Relaxed point defects in In4Sb3As (P-43m)

Each is one defect in a periodic cell, named by the atoms that it adds and removes. Nearby atoms may have rearranged, and its site needn't be the most stable one. Unless it was free, the lattice is the bulk crystal's, which may come from another functional.

One Sb vacancy (As6In24Sb17, charge -1), relaxed in r2SCAN+rVV10:
47
Lattice="6.413 -6.413 6.413 6.413 -6.413 -6.413 6.413 12.8261 0" pbc="T T T"
As 12.854 6.378 -6.345
In 11.284 4.804 -4.86
In 7.493 -4.929 -4.318
Sb 9.64 -6.491 -3.234
Sb 9.582 0.049 -3.185
Sb 12.998 3.217 -3.216
Sb 9.656 6.368 -3.189
In 5.398 -4.922 -2.074
In 7.43 -1.495 -2.069
In 14.368 -1.523 -1.601
In 11.344 1.579 -1.586
In 7.897 4.84 -1.585
In 11.199 -4.878 -1.522
In 1.626 -1.532 -1.514
In 11.319 -11.253 -1.45
In 8.188 -8.046 -1.389
In 4.636 1.639 -1.379
Sb 3.482 -3.337 -0.313
Sb 9.349 -3.078 -0.315
As 6.482 -6.441 -0.071
As 6.349 0.028 -0.069
Sb 16.032 -3.205 -0.048
As 12.842 0.014 -0.002
Sb 9.621 3.208 -0.025
As 6.397 6.405 -0.002
As 12.792 -6.374 0.076
Sb 9.93 -9.552 0.332
Sb 2.897 3.15 0.331
In 11.142 -1.579 1.399
In 8.1 7.996 1.395
In 7.966 -4.801 1.45
In 4.869 -1.609 1.452
In 7.955 1.511 1.519
In 11.287 4.907 1.523
In 14.368 -4.798 1.556
In 14.448 1.539 1.561
In 4.792 4.884 1.565
In 11.739 -7.894 2.099
Sb 9.597 -6.333 3.187
Sb 6.416 -3.206 3.211
Sb 12.655 -3.212 3.203
Sb 9.579 -0.067 3.213
Sb 6.385 3.184 3.191
Sb 12.854 3.232 3.195
Sb 9.658 6.483 3.214
In 11.283 1.526 4.811
In 7.915 -1.561 4.967

One Sb vacancy (As6In24Sb17, charge -3), relaxed in r2SCAN+rVV10:
47
Lattice="6.413 -6.413 6.413 6.413 -6.413 -6.413 6.413 12.8261 0" pbc="T T T"
In 11.272 4.922 -4.853
In 7.248 -4.544 -4.531
Sb 9.412 -6.284 -3.296
Sb 12.767 -3.232 -3.211
Sb 6.395 3.203 -3.186
Sb 12.851 3.218 -3.188
Sb 9.445 -0.177 -3.103
Sb 9.796 6.591 -3.106
In 5.588 -4.554 -1.814
In 7.226 -1.857 -1.815
In 14.361 -1.575 -1.569
In 11.234 1.481 -1.611
In 8.012 4.937 -1.606
In 8.087 -7.989 -1.475
In 11.156 -4.912 -1.535
In 1.667 -1.497 -1.539
In 17.685 1.544 -1.537
In 4.741 1.588 -1.474
Sb 3.373 -3.299 -0.16
Sb 9.445 -3.112 -0.159
As 6.485 -6.424 0.012
As 12.807 -6.409 -0.013
Sb 16.035 -3.21 0.028
As 0.025 -0.002 -0.012
As 6.335 0.013 0.011
As 12.842 0.001 -0.004
Sb 9.622 3.205 -0.021
As 6.403 6.414 -0.002
Sb 9.822 -9.553 0.157
Sb 3.014 3.14 0.162
In 11.24 -1.609 1.472
In 7.928 1.53 1.528
In 14.466 1.541 1.527
In 4.777 4.877 1.533
In 11.31 4.882 1.53
In 8.002 8.026 1.473
In 8.076 -4.902 1.571
In 14.383 -4.919 1.564
In 4.743 -1.503 1.572
In 11.978 -8.268 1.875
Sb 9.822 -6.531 3.119
Sb 6.41 -3.204 3.174
Sb 9.639 -0.007 3.179
Sb 12.885 3.227 3.196
Sb 9.599 6.419 3.18
In 11.298 1.571 4.841
In 7.974 -1.549 4.878

One Sb vacancy (As6In24Sb17, charge -2, atomic moments summing to 0.5 μB), relaxed in r2SCAN+rVV10:
47
Lattice="6.413 -6.413 6.413 6.413 -6.413 -6.413 6.413 12.8261 0" pbc="T T T"
In 11.278 4.864 -4.847
In 7.392 -4.731 -4.432
Sb 9.524 -6.391 -3.262
Sb 12.78 -3.227 -3.22
Sb 12.925 3.208 -3.199
Sb 9.497 -0.076 -3.128
Sb 9.746 6.493 -3.131
In 5.515 -4.698 -1.952
In 7.303 -1.706 -1.958
In 14.368 -1.557 -1.584
In 11.284 1.523 -1.595
In 7.958 4.893 -1.599
In 11.306 -11.275 -1.495
In 11.177 -4.892 -1.534
In 1.643 -1.519 -1.533
In 8.139 -8.024 -1.432
In 4.69 1.621 -1.425
Sb 3.429 -3.31 -0.235
Sb 9.39 -3.101 -0.239
As 6.486 -6.432 -0.035
As 12.802 -6.382 0.029
Sb 16.039 -3.208 -0.005
As 0.029 -0.027 0.027
As 6.338 0.017 -0.034
As 12.842 0 -0.004
Sb 9.618 3.206 -0.023
As 6.404 6.414 -0.002
Sb 9.875 -9.568 0.241
Sb 2.962 3.164 0.242
In 11.183 -1.596 1.431
In 8.057 8.012 1.434
In 8.015 -4.854 1.51
In 4.803 -1.551 1.515
In 7.936 1.519 1.519
In 14.459 1.523 1.548
In 11.3 4.895 1.521
In 14.382 -4.858 1.567
In 4.787 4.897 1.554
In 11.832 -8.069 1.981
Sb 9.706 -6.422 3.156
Sb 6.411 -3.204 3.19
Sb 12.73 -3.207 3.213
Sb 9.606 -0.033 3.193
Sb 12.872 3.225 3.187
Sb 9.632 6.447 3.199
In 11.293 1.55 4.823
In 7.937 -1.55 4.919

One Sb vacancy (As12In48Sb35, charge +1), relaxed in r2SCAN+rVV10:
95
Lattice="6.413 12.8261 6.413 6.413 6.413 -12.8261 -6.413 12.8261 -6.413" pbc="T T T"
Sb 0.014 16.037 -16.019
Sb 3.207 19.231 -15.957
In 4.7 27.061 -14.354
In 1.511 17.699 -14.311
In 4.861 20.831 -14.313
As 0.021 12.822 -12.802
Sb -3.164 16.044 -12.823
Sb 3.22 16.04 -12.807
As 6.393 19.238 -12.78
As 0.022 19.333 -12.834
Sb 3.14 22.459 -12.828
As 6.386 25.635 -12.818
In 4.647 11.585 -11.54
In 1.554 14.385 -11.253
In -1.532 17.753 -11.305
In 7.965 20.794 -11.256
In 4.83 24.109 -11.276
In 7.938 27.198 -11.281
In 8.011 14.362 -11.183
In 4.857 17.693 -11.225
In 1.614 20.75 -11.216
Sb 0.013 9.624 -9.613
Sb -0.033 16.045 -9.608
Sb 6.423 16.031 -9.58
Sb 9.615 19.226 -9.602
Sb 0.002 22.435 -9.623
Sb 6.396 22.439 -9.605
Sb 3.205 25.647 -9.589
Sb 3.501 6.669 -9.485
Sb 9.353 12.568 -9.483
Sb 3.213 12.848 -9.523
Sb 3.22 19.206 -9.514
In 5.398 8.461 -8.058
In 7.485 10.794 -8.036
In -1.586 14.354 -7.952
In 1.535 24.086 -7.956
In 7.961 24.118 -7.971
In 4.893 27.197 -7.955
In 1.542 11.24 -7.902
In 4.923 14.376 -7.884
In 1.521 17.653 -7.892
In 7.963 17.694 -7.919
In 4.899 20.787 -7.891
As 0.043 6.429 -6.432
Sb -3.205 9.606 -6.402
Sb 3.306 9.611 -6.446
As 6.406 12.727 -6.404
As 0.002 12.845 -6.397
Sb 3.226 16.015 -6.361
Sb 9.609 16.023 -6.371
Sb -3.233 16.084 -6.391
As -0.036 19.214 -6.358
As 12.771 19.175 -6.45
Sb 3.196 22.439 -6.384
Sb 9.627 22.402 -6.411
As 6.46 19.244 -6.339
In -4.707 14.128 -5.068
In 1.61 7.965 -4.911
In -1.555 11.298 -4.877
In 7.948 14.325 -4.873
In 4.867 24.106 -4.859
In 4.807 11.317 -4.8
In 1.555 14.369 -4.823
In -1.6 17.727 -4.766
In 4.893 17.684 -4.817
In 11.236 17.706 -4.793
In 1.538 20.772 -4.842
In 8.03 20.751 -4.762
Sb -3.195 6.427 -3.208
Sb 3.23 6.435 -3.191
Sb 0.066 9.667 -3.247
Sb -0.01 16.028 -3.185
Sb 6.532 16.091 -3.177
Sb 3.208 19.23 -3.182
Sb -0.116 22.33 -3.187
Sb 3.172 25.613 -3.189
Sb 3.223 12.877 -3.11
In 1.537 4.869 -1.596
In -1.535 8.036 -1.607
In 8.132 17.824 -1.561
In 4.877 20.793 -1.552
In 1.501 23.998 -1.586
In 4.891 7.976 -1.523
In 1.553 11.298 -1.486
In 4.942 14.454 -1.515
In 1.538 17.692 -1.533
As 0.067 6.494 -0.043
Sb 3.211 9.597 0.039
As 6.432 12.824 0.018
Sb 3.212 16.045 0.02
In 7.989 14.38 1.538
In 4.878 17.73 1.523
In 4.872 11.284 1.561
Sb 6.417 16.041 3.17
In 4.884 14.387 4.823

One Sb vacancy (As12In48Sb35, atomic moments summing to 0.5 μB), relaxed in r2SCAN+rVV10:
95
Lattice="6.413 12.8261 6.413 6.413 6.413 -12.8261 -6.413 12.8261 -6.413" pbc="T T T"
Sb 0.014 16.015 -16.019
Sb 3.197 19.234 -15.962
In 4.717 27.082 -14.368
In 1.526 17.67 -14.314
In 4.807 20.871 -14.302
Sb 2.996 22.574 -13.004
As 0.017 12.807 -12.813
Sb -3.171 16.027 -12.825
Sb 3.228 16.03 -12.791
As 0.036 19.273 -12.8
As 6.373 19.267 -12.801
As 6.371 25.622 -12.827
Sb 3.39 9.731 -12.619
In 1.569 14.342 -11.26
In -1.532 17.708 -11.276
In 1.625 20.822 -11.294
In 7.945 20.807 -11.256
In 4.779 24.057 -11.336
In 7.933 27.157 -11.274
In 4.874 17.698 -11.224
In 5.273 11.231 -10.933
Sb 0.039 9.619 -9.604
Sb 3.252 12.796 -9.609
Sb -0.01 16.012 -9.597
Sb 6.422 16.007 -9.601
Sb 3.214 19.257 -9.573
Sb 9.614 19.269 -9.585
Sb 6.416 22.485 -9.6
Sb 3.19 25.639 -9.633
Sb 3.428 6.602 -9.522
Sb 9.374 12.621 -9.519
In 7.243 10.839 -8.405
In 5.293 8.287 -8.017
In 7.946 17.697 -7.954
In 1.535 24.103 -7.964
In 4.877 27.17 -7.969
In 1.563 11.304 -7.935
In -1.592 14.357 -7.933
In 4.826 14.392 -7.923
In 1.516 17.71 -7.938
In 4.9 20.809 -7.93
In 11.232 20.866 -7.922
In 8.049 24.079 -7.882
Sb 3.271 9.61 -6.461
As 6.365 12.715 -6.52
As 0.031 6.406 -6.438
As -0.003 12.844 -6.387
Sb 9.593 16.022 -6.395
Sb -3.244 16.093 -6.39
Sb 3.212 16.086 -6.379
As 12.751 19.188 -6.444
As -0.044 19.25 -6.385
As 6.471 19.278 -6.371
Sb 3.202 22.453 -6.398
In -4.744 14.157 -5.046
In 7.922 14.279 -4.953
In 1.592 7.953 -4.909
In -1.552 11.283 -4.861
In 4.827 11.312 -4.856
In 1.54 20.791 -4.86
In 1.551 14.409 -4.848
In -1.593 17.749 -4.785
In 4.909 17.729 -4.835
In 11.236 17.676 -4.804
In 8.071 20.81 -4.831
In 4.879 24.095 -4.845
Sb 0.006 3.208 -3.2
Sb -3.189 6.408 -3.192
Sb 3.225 6.427 -3.194
Sb 0.036 9.633 -3.219
Sb 6.421 9.624 -3.23
Sb 3.218 12.874 -3.171
Sb -0.025 16.034 -3.188
Sb 6.508 16.052 -3.231
Sb 3.207 19.247 -3.188
Sb -0.105 22.359 -3.196
Sb 3.178 25.613 -3.185
In 1.512 4.916 -1.556
In 8.085 17.764 -1.576
In 1.504 24.014 -1.567
In -1.53 7.973 -1.538
In 4.869 8.012 -1.544
In 1.527 11.328 -1.526
In 4.91 14.444 -1.544
In 1.536 17.693 -1.544
In 4.879 20.803 -1.549
As 0.029 6.445 0.031
Sb 3.214 9.67 0.018
As 6.428 12.847 0.007
Sb 3.209 16.045 0.013
Sb 3.196 22.423 0.028
In 4.887 17.703 1.541
In 1.613 7.965 1.562
In 4.875 11.331 1.573
In 7.975 14.386 1.555

One Sb vacancy (As6In24Sb17, charge +1), relaxed in HSE06:
47
Lattice="6.413 -6.413 6.413 6.413 -6.413 -6.413 6.413 12.8261 0" pbc="T T T"
In 8.228 -5.174 -5.173
In 11.242 -1.504 -4.815
In 8.005 1.532 -4.757
In 11.233 4.885 -4.756
Sb 12.771 3.123 -3.19
Sb 6.473 3.293 -3.187
Sb 9.571 -6.427 -3.103
Sb 9.39 -0.246 -3.085
Sb 9.862 6.665 -3.076
In 11.264 -4.775 -1.552
In 5.36 -4.354 -1.59
In 7.498 -2.016 -1.574
In 7.97 11.188 -1.554
In 14.363 -1.603 -1.519
In 11.183 1.421 -1.548
In 4.966 1.604 -1.515
In 14.268 4.817 -1.506
In 8.067 4.995 -1.548
As 6.435 -6.343 0.005
As 12.88 -6.341 -0.037
Sb 3.245 -3.225 -0.004
Sb 9.578 -3.195 0.006
As 6.385 -0.057 0.009
As 12.839 -0.019 0.022
Sb 16.029 3.147 -0.032
Sb 9.62 3.204 -0.031
Sb 3.204 3.265 -0.036
As 6.399 6.433 0.016
Sb 16.033 -3.206 0.073
In 11.013 -7.659 1.24
In 7.978 1.517 1.509
In 11.253 4.903 1.506
In 8.032 -4.899 1.583
In 4.788 -1.523 1.579
In 11.252 -1.535 1.562
In 14.415 1.499 1.61
In 7.985 7.948 1.558
Sb 6.414 -3.207 3.162
Sb 9.633 0.041 3.227
Sb 6.422 3.2 3.161
Sb 12.811 3.217 3.152
Sb 9.601 6.377 3.228
Sb 9.674 -6.406 3.307
In 4.889 -4.868 4.794
In 7.933 -1.539 4.795
In 11.29 1.607 4.889
As 12.769 6.341 6.371

One Sb vacancy (As6In24Sb17, atomic moments summing to 0.5 μB), relaxed in HSE06:
47
Lattice="6.413 -6.413 6.413 6.413 -6.413 -6.413 6.413 12.8261 0" pbc="T T T"
In 8.198 -5.172 -5.107
In 11.248 -1.49 -4.766
In 11.271 4.853 -4.745
Sb 9.626 -6.47 -3.112
Sb 9.437 -0.129 -3.107
Sb 12.867 3.161 -3.143
Sb 9.755 6.549 -3.112
In 7.241 -1.888 -2.024
In 5.237 -4.6 -1.608
In 14.365 -1.581 -1.556
In 7.966 4.928 -1.572
In 11.256 -11.219 -1.528
In 11.215 -4.791 -1.481
In 11.217 1.482 -1.549
In 4.83 1.614 -1.49
In 14.43 4.783 -1.401
Sb 9.383 -3.093 -0.201
As 6.352 -0.067 -0.082
As 6.453 -6.423 0.035
As 12.831 -6.344 0.037
Sb 3.246 -3.22 -0.044
Sb 16.056 -3.179 0.041
As 12.835 -0.011 0.007
Sb 9.596 3.217 -0.024
Sb 3.15 3.307 0.037
As 6.385 6.42 0.022
Sb 9.824 -9.557 0.221
In 8.025 -4.847 1.512
In 4.841 -1.559 1.545
In 11.171 -1.562 1.467
In 7.948 1.491 1.472
In 7.989 7.963 1.531
In 14.422 -4.844 1.595
In 14.442 1.525 1.552
In 11.254 4.873 1.561
In 11.611 -7.903 1.892
Sb 9.645 -6.368 3.24
Sb 6.419 -3.221 3.191
Sb 12.784 -3.161 3.181
Sb 9.602 0.011 3.203
Sb 6.408 3.156 3.184
Sb 12.832 3.188 3.178
Sb 9.614 6.427 3.238
In 7.989 -7.987 4.833
In 7.887 -1.495 4.843
In 11.271 1.571 4.872
As 12.765 6.345 6.388

One Sb vacancy (As6In24Sb17, charge -1), relaxed in HSE06:
47
Lattice="6.413 -6.413 6.413 6.413 -6.413 -6.413 6.413 12.8261 0" pbc="T T T"
As 12.848 6.366 -6.356
In 11.286 4.793 -4.861
In 7.501 -4.951 -4.329
Sb 9.641 -6.493 -3.218
Sb 12.795 -3.219 -3.219
Sb 9.589 0.06 -3.197
Sb 12.995 3.214 -3.215
Sb 9.651 6.357 -3.199
In 5.381 -4.95 -2.062
In 7.447 -1.463 -2.058
In 14.375 -1.526 -1.601
In 11.339 1.583 -1.587
In 7.903 4.836 -1.585
In 11.316 -11.255 -1.457
In 11.195 -4.862 -1.529
In 1.63 -1.546 -1.523
In 8.188 -8.056 -1.393
In 4.639 1.647 -1.386
Sb 3.475 -3.335 -0.299
Sb 9.354 -3.077 -0.301
As 6.49 -6.452 -0.06
As 6.341 0.04 -0.055
Sb 16.033 -3.207 -0.048
As 12.84 0.013 -0.005
Sb 9.62 3.208 -0.026
As 6.399 6.405 -0.004
As 12.798 -6.362 0.062
Sb 9.924 -9.559 0.324
Sb 2.903 3.153 0.32
In 11.141 -1.578 1.408
In 8.101 7.995 1.405
In 7.97 -4.799 1.458
In 4.861 -1.609 1.461
In 7.954 1.527 1.525
In 11.287 4.892 1.526
In 14.366 -4.789 1.556
In 14.45 1.541 1.563
In 4.789 4.88 1.565
In 11.73 -7.87 2.085
Sb 9.595 -6.33 3.198
Sb 6.414 -3.206 3.211
Sb 12.66 -3.207 3.203
Sb 9.575 -0.058 3.209
Sb 12.856 3.224 3.195
Sb 9.662 6.473 3.209
In 11.278 1.528 4.808
In 7.919 -1.563 4.959

One Sb vacancy (As6In24Sb17, charge +3), relaxed in HSE06:
47
Lattice="6.413 -6.413 6.413 6.413 -6.413 -6.413 6.413 12.8261 0" pbc="T T T"
In 8.248 -5.203 -5.209
In 11.3 4.796 -4.849
Sb 9.61 0.026 -3.265
Sb 9.628 6.389 -3.264
Sb 9.613 -6.438 -3.15
Sb 12.833 3.162 -3.212
In 11.301 -4.79 -1.624
In 4.881 1.631 -1.56
In 14.357 4.786 -1.552
In 14.399 -1.519 -1.519
In 11.276 1.54 -1.545
In 7.963 4.873 -1.546
In 8.217 -1.206 -1.225
In 11.015 7.625 -1.225
As 12.871 -6.331 -0.066
Sb 9.614 -3.251 0.008
Sb 3.208 -3.157 0.012
Sb 16.038 -3.205 -0.007
As 12.818 -0.002 -0.003
Sb 16.044 3.136 0.001
Sb 9.62 3.208 -0.033
Sb 3.199 3.282 -0.004
As 6.421 6.416 -0.004
As 6.352 0.088 0.068
As 12.884 6.333 0.067
In 10.995 -7.619 1.206
In 11.263 -1.531 1.542
In 7.974 7.947 1.544
In 7.945 -4.851 1.585
In 14.36 -4.79 1.56
In 4.88 -1.554 1.586
In 14.323 1.545 1.569
In 7.997 1.61 1.58
In 11.242 4.811 1.582
In 4.917 4.87 1.568
Sb 6.413 -3.202 3.217
Sb 12.821 -3.159 3.196
Sb 9.62 0.01 3.195
Sb 12.781 3.157 3.209
Sb 6.457 3.261 3.212
Sb 9.617 6.407 3.198
Sb 9.625 -6.384 3.259
In 7.957 -1.529 4.812
In 14.352 4.793 4.788
In 11.283 7.949 4.81
In 11.258 1.52 4.89
As 12.782 6.335 6.345

One Sb vacancy (As6In24Sb17, charge -3), relaxed in HSE06:
47
Lattice="6.413 -6.413 6.413 6.413 -6.413 -6.413 6.413 12.8261 0" pbc="T T T"
In 11.267 4.909 -4.851
In 7.263 -4.557 -4.548
Sb 9.421 -6.29 -3.282
Sb 12.769 -3.22 -3.211
Sb 6.394 3.204 -3.191
Sb 12.852 3.216 -3.191
Sb 9.456 -0.164 -3.111
Sb 9.788 6.578 -3.113
In 5.576 -4.567 -1.801
In 7.239 -1.842 -1.804
In 14.366 -1.572 -1.571
In 11.233 1.489 -1.614
In 8.013 4.928 -1.61
In 8.085 -7.994 -1.477
In 11.16 -4.899 -1.541
In 1.662 -1.51 -1.543
In 17.685 1.545 -1.543
In 4.744 1.592 -1.479
Sb 3.364 -3.29 -0.149
Sb 9.454 -3.121 -0.148
As 6.49 -6.436 0.024
As 12.818 -6.395 -0.021
Sb 16.035 -3.209 0.019
As 6.33 0.024 0.023
As 12.838 0.001 -0.006
Sb 9.621 3.206 -0.023
As 6.407 6.414 -0.004
Sb 9.811 -9.566 0.147
Sb 3.024 3.153 0.149
In 11.235 -1.607 1.478
In 7.932 1.543 1.535
In 14.467 1.541 1.533
In 4.775 4.876 1.537
In 11.307 4.871 1.536
In 8.006 8.024 1.479
In 8.078 -4.901 1.577
In 14.39 -4.908 1.565
In 4.743 -1.505 1.577
In 11.964 -8.255 1.86
Sb 9.813 -6.528 3.132
Sb 6.411 -3.204 3.176
Sb 9.635 -0.003 3.178
Sb 12.882 3.218 3.197
Sb 9.604 6.417 3.178
In 11.293 1.568 4.839
In 7.975 -1.548 4.872
As 12.839 6.397 6.393

One Sb vacancy (As6In24Sb17, charge -2, atomic moments summing to 0.5 μB), relaxed in HSE06:
47
Lattice="6.413 -6.413 6.413 6.413 -6.413 -6.413 6.413 12.8261 0" pbc="T T T"
In 11.276 4.854 -4.847
In 7.412 -4.762 -4.443
Sb 9.534 -6.399 -3.245
Sb 12.781 -3.219 -3.219
Sb 12.921 3.208 -3.199
Sb 9.509 -0.064 -3.142
Sb 9.735 6.479 -3.143
In 5.496 -4.722 -1.944
In 7.321 -1.68 -1.95
In 14.372 -1.556 -1.585
In 11.282 1.528 -1.598
In 7.961 4.886 -1.601
In 11.3 -11.275 -1.503
In 11.179 -4.879 -1.537
In 1.642 -1.532 -1.537
In 8.136 -8.031 -1.434
In 4.694 1.626 -1.431
Sb 3.42 -3.306 -0.223
Sb 9.398 -3.103 -0.228
As 6.491 -6.442 -0.023
As 12.812 -6.372 0.018
Sb 16.037 -3.208 -0.007
As 6.332 0.029 -0.02
As 12.84 0.001 -0.006
Sb 9.62 3.207 -0.027
As 6.405 6.414 -0.006
As 6.43 12.787 0.015
Sb 9.869 -9.576 0.233
Sb 2.97 3.169 0.23
In 11.183 -1.594 1.44
In 8.056 8.01 1.442
In 8.018 -4.85 1.516
In 4.802 -1.555 1.521
In 7.94 1.534 1.524
In 11.299 4.881 1.526
In 14.382 -4.849 1.568
In 14.46 1.527 1.551
In 4.786 4.891 1.554
In 11.812 -8.04 1.971
Sb 9.696 -6.416 3.171
Sb 6.412 -3.204 3.193
Sb 12.733 -3.204 3.211
Sb 9.604 -0.026 3.19
Sb 12.871 3.217 3.19
Sb 9.634 6.44 3.193
In 11.286 1.552 4.823
In 7.944 -1.55 4.91

One Sb vacancy (As6In24Sb17, charge +2, atomic moments summing to 0.4 μB), relaxed in HSE06:
47
Lattice="6.413 -6.413 6.413 6.413 -6.413 -6.413 6.413 12.8261 0" pbc="T T T"
In 8.167 -5.185 -5.119
In 11.243 4.821 -4.803
Sb 9.57 -0.005 -3.233
Sb 12.845 3.163 -3.221
Sb 6.419 3.275 -3.188
Sb 9.692 6.471 -3.177
Sb 9.596 -6.461 -3.125
In 5.076 -4.769 -1.635
In 11.283 -4.798 -1.62
In 11.275 1.534 -1.555
In 7.964 11.192 -1.554
In 14.389 -1.536 -1.516
In 4.867 1.636 -1.544
In 14.331 4.793 -1.492
In 8.001 4.922 -1.531
In 8.114 -1.314 -1.253
As 12.856 -6.34 -0.052
Sb 3.265 -3.24 -0.051
Sb 9.612 -3.267 0.032
Sb 16.03 -3.213 0.012
As 12.82 -0.001 0.005
Sb 16.045 3.121 0.01
Sb 9.622 3.202 -0.03
Sb 3.161 3.261 0.026
As 6.406 6.427 0.002
As 12.837 6.391 0.016
As 6.316 0.063 0.075
In 11.006 -7.659 1.249
In 11.261 -1.53 1.548
In 11.247 4.853 1.543
In 8.002 7.947 1.523
In 7.939 -4.907 1.577
In 14.347 -4.801 1.579
In 4.809 -1.586 1.571
In 14.357 1.508 1.603
In 7.991 1.582 1.561
In 4.886 4.879 1.567
Sb 6.415 -3.205 3.199
Sb 9.619 0.014 3.208
Sb 6.445 3.248 3.195
Sb 12.802 3.198 3.189
Sb 9.612 6.398 3.205
Sb 9.622 -6.397 3.281
In 4.88 -4.879 4.809
In 7.947 -1.536 4.82
In 11.274 1.557 4.871
As 12.758 6.326 6.369

As in place of one Sb atom (As13In48Sb35), relaxed in r2SCAN+rVV10:
96
Lattice="6.413 12.8261 6.413 6.413 6.413 -12.8261 -6.413 12.8261 -6.413" pbc="T T T"
In 1.48 20.87 -17.605
Sb 0.003 16.027 -16.027
Sb 3.185 19.259 -16.025
In 4.87 14.351 -14.353
In 1.55 17.691 -14.37
In 4.848 27.188 -14.371
As 0.002 19.271 -12.858
As 6.413 6.446 -12.786
Sb 3.232 9.614 -12.797
As 0.002 12.821 -12.82
As 6.414 12.792 -12.785
Sb -3.203 16.028 -12.827
Sb 3.211 16.025 -12.819
Sb 3.191 22.441 -12.847
In 1.561 14.361 -11.27
In 7.963 14.373 -11.273
In -1.543 17.712 -11.302
In 4.87 17.691 -11.276
In 1.549 20.791 -11.283
In 4.856 24.103 -11.29
In 7.959 27.199 -11.275
In 4.936 11.192 -11.191
Sb 3.235 6.438 -9.621
Sb 0.002 9.617 -9.617
As 6.418 9.618 -9.614
Sb 3.235 12.797 -9.613
Sb 9.599 12.798 -9.616
Sb -0.005 16.03 -9.618
Sb 6.419 16.029 -9.612
Sb 3.207 19.237 -9.621
Sb 0 22.44 -9.618
Sb 6.415 22.445 -9.613
Sb 3.206 25.645 -9.622
In 4.935 8.046 -8.045
In 7.896 11.196 -8.042
In 1.545 11.286 -7.957
In 4.866 14.373 -7.959
In 1.549 17.696 -7.961
In 7.965 17.693 -7.959
In 4.861 20.788 -7.96
In 11.276 20.787 -7.956
In 1.546 24.105 -7.963
In 4.865 27.196 -7.963
In -1.567 14.378 -7.948
In 7.975 24.103 -7.946
As 0.005 6.411 -6.417
Sb -3.208 9.615 -6.408
Sb 3.234 9.621 -6.437
As -0.004 12.828 -6.405
As 6.417 12.79 -6.447
Sb -3.227 16.032 -6.38
Sb 3.209 16.03 -6.412
Sb 9.62 16.029 -6.408
As 0.005 19.242 -6.407
As 6.414 19.237 -6.414
Sb 3.207 22.445 -6.41
In 1.564 7.966 -4.882
In -1.565 11.289 -4.858
In 4.869 11.281 -4.87
In 1.552 14.377 -4.864
In 7.958 14.352 -4.891
In -1.545 17.695 -4.863
In 4.865 17.694 -4.867
In 11.279 17.692 -4.864
In 1.548 20.795 -4.856
In 7.96 20.786 -4.867
In 4.862 24.106 -4.861
Sb 0.002 3.202 -3.197
Sb 3.207 6.407 -3.202
Sb 0.002 9.61 -3.201
Sb 3.214 12.823 -3.206
Sb 0.003 16.026 -3.201
Sb 6.43 16.028 -3.218
Sb 3.207 19.233 -3.201
Sb -0.006 22.444 -3.185
Sb 3.199 25.648 -3.202
In 4.874 14.378 -1.554
In 7.979 17.705 -1.558
In 1.547 4.867 -1.539
In 4.865 7.961 -1.547
In 1.554 11.279 -1.545
In -1.546 14.371 -1.544
In 1.549 17.689 -1.544
In 4.864 20.789 -1.549
In 1.537 24.125 -1.52
Sb 3.21 9.613 0.007
As 0.007 12.824 0.005
As 6.415 12.824 0.002
Sb 3.216 16.028 0
As 0.001 19.235 0.001
In 7.959 14.38 1.547
In 4.871 17.691 1.548
In 4.866 11.28 1.552
In 1.554 14.379 1.55
Sb 3.209 12.823 3.211
Sb 3.21 19.232 3.207

As in place of one Sb atom (As7In24Sb17, charge +2), loosely relaxed in HSE06:
48
Lattice="6.413 -6.413 6.413 6.413 -6.413 -6.413 6.413 12.8261 0" pbc="T T T"
In 7.828 -4.829 -5.306
In 11.246 4.867 -4.822
Sb 9.607 -0.04 -3.229
Sb 12.827 3.216 -3.208
Sb 6.487 3.267 -3.199
Sb 9.66 6.486 -3.202
Sb 9.024 -5.853 -2.907
As 7.087 -3.891 -2.885
In 8.106 -1.733 -1.577
In 11.271 1.528 -1.574
In 4.929 1.588 -1.617
In 5.027 -4.944 -1.523
In 11.238 -4.75 -1.49
In 14.33 -1.601 -1.522
In 8.021 4.926 -1.532
In 14.22 4.909 -1.441
As 6.498 -0.019 -0.15
As 12.879 -6.363 -0.058
Sb 16.013 3.18 -0.075
Sb 3.258 3.255 -0.095
Sb 9.622 9.583 -0.086
Sb 16.032 -3.196 0.023
As 12.823 0.002 -0.012
Sb 9.629 3.2 -0.039
As 6.411 6.408 0.009
Sb 9.688 -3.171 0.189
As 12.745 6.355 0.203
In 11.05 -7.703 1.241
In 5.077 -1.712 1.255
In 7.982 1.539 1.483
In 14.366 1.546 1.53
In 7.949 7.968 1.536
In 7.942 -4.856 1.585
In 14.392 -4.838 1.572
In 11.337 -1.457 1.644
In 4.886 4.854 1.571
In 11.18 4.774 1.653
Sb 9.637 -6.404 3.24
Sb 6.385 -3.159 3.241
Sb 9.633 0.086 3.203
Sb 12.807 3.145 3.204
Sb 6.415 3.159 3.177
Sb 9.509 6.367 3.194
In 11.193 7.928 4.737
In 8.009 -1.496 4.799
In 14.363 4.812 4.787
In 11.28 1.559 4.925
As 12.704 6.326 6.254
